Relaxed point defects in W3N5Mn2 (P-6m2)

Each is one defect in a periodic cell, named by the atoms that it adds and removes. Nearby atoms may have rearranged, and its site needn't be the most stable one. Unless it was free, the lattice is the bulk crystal's, which may come from another functional.

One N vacancy (Mn24N59W36), relaxed in r2SCAN:
119
Lattice="0 10.0018 0 8.696 -5.0009 0 -1.4493 2.5004 -14.0148" pbc="T T T"
W 1.448 2.422 -14.01
W -1.449 12.423 -14.012
N 4.347 -0.903 -12.712
N 7.244 -0.904 -12.713
N -0.001 1.595 -12.71
N 2.899 1.596 -12.708
N 5.796 1.596 -12.714
N 1.451 4.097 -12.71
N 4.35 4.097 -12.711
N 7.246 4.092 -12.71
N -0.001 6.594 -12.712
N 2.902 6.597 -12.71
N 5.797 6.597 -12.71
N 1.45 9.094 -12.708
Mn 7.254 -2.491 -11.213
Mn 2.885 0.013 -11.238
Mn 5.795 0.004 -11.242
Mn 1.442 2.51 -11.211
Mn 4.347 2.513 -11.241
Mn 7.249 2.491 -11.239
Mn 0 4.997 -11.208
Mn 2.901 5.005 -11.238
Mn 5.812 5.013 -11.239
Mn 1.447 7.493 -11.235
Mn 4.35 7.515 -11.241
Mn 0 10.004 -11.239
N 5.783 -1.612 -9.72
N 1.443 0.849 -9.72
N 4.343 0.876 -9.705
N 7.223 0.876 -9.721
N 0 3.371 -9.729
N 2.913 3.389 -9.719
N 5.796 3.372 -9.705
N 7.253 5.85 -9.721
N 1.472 5.877 -9.72
N 4.353 5.876 -9.705
N 0 8.367 -9.705
N 2.9 8.373 -9.704
W 7.261 -2.447 -8.407
W 2.898 0.049 -8.428
W 5.806 0.037 -8.433
W 4.343 2.543 -8.428
W 7.25 2.541 -8.429
W 1.435 2.554 -8.406
W 0 5.026 -8.407
W 2.889 5.038 -8.432
W 5.798 5.049 -8.428
W 1.446 7.542 -8.428
W 4.353 7.544 -8.428
W 0 10.059 -8.434
N 5.805 -1.633 -7.008
N 1.455 0.891 -7.007
N 4.363 0.87 -7.007
N 7.26 0.88 -7.008
N 2.89 3.368 -7.007
N 5.799 3.381 -7.008
N 1.435 5.881 -7.007
N 4.333 5.871 -7.007
N 7.241 5.892 -7.008
N 0 8.401 -7.007
N 2.897 8.382 -7.007
W 7.261 -2.447 -5.609
W 2.898 0.049 -5.586
W 5.807 0.038 -5.583
W 4.343 2.543 -5.587
W 7.25 2.542 -5.587
W 1.435 2.553 -5.608
W 0 5.026 -5.609
W 2.889 5.038 -5.582
W 5.798 5.05 -5.587
W 1.446 7.542 -5.587
W 4.353 7.544 -5.587
W 0 10.059 -5.58
N 5.783 -1.612 -4.295
N 1.443 0.849 -4.293
N 4.343 0.876 -4.31
N 7.224 0.876 -4.295
N 0 3.371 -4.286
N 2.913 3.389 -4.295
N 5.796 3.372 -4.311
N 1.472 5.877 -4.295
N 4.353 5.876 -4.31
N 7.253 5.85 -4.294
N 0 8.367 -4.31
N 2.9 8.373 -4.31
Mn 7.254 -2.491 -2.804
Mn 2.884 0.013 -2.773
Mn 5.794 0.004 -2.777
Mn 1.442 2.509 -2.8
Mn 4.346 2.514 -2.774
Mn 7.248 2.492 -2.78
Mn 0 4.997 -2.81
Mn 2.902 5.004 -2.776
Mn 5.813 5.014 -2.777
Mn 1.448 7.493 -2.779
Mn 4.35 7.515 -2.774
Mn 0 10.004 -2.774
N 4.344 -0.904 -1.303
N 7.244 -0.905 -1.306
N 0.001 1.596 -1.303
N 2.899 1.596 -1.303
N 5.796 1.596 -1.305
N 1.452 4.095 -1.304
N 4.35 4.097 -1.304
N 7.248 4.094 -1.306
N 0.001 6.594 -1.305
N 2.9 6.596 -1.303
N 5.795 6.597 -1.307
N 1.449 9.095 -1.303
W 7.246 -2.579 -0.005
W 5.797 -0.079 -0.001
W 1.449 2.421 0.001
W 4.348 2.421 0.001
W 7.247 2.42 -0.001
W 0 4.92 -0.005
W 2.899 4.92 0.001
W 5.798 4.922 -0.001
W 1.449 7.421 0.001
W 4.347 7.422 0.001
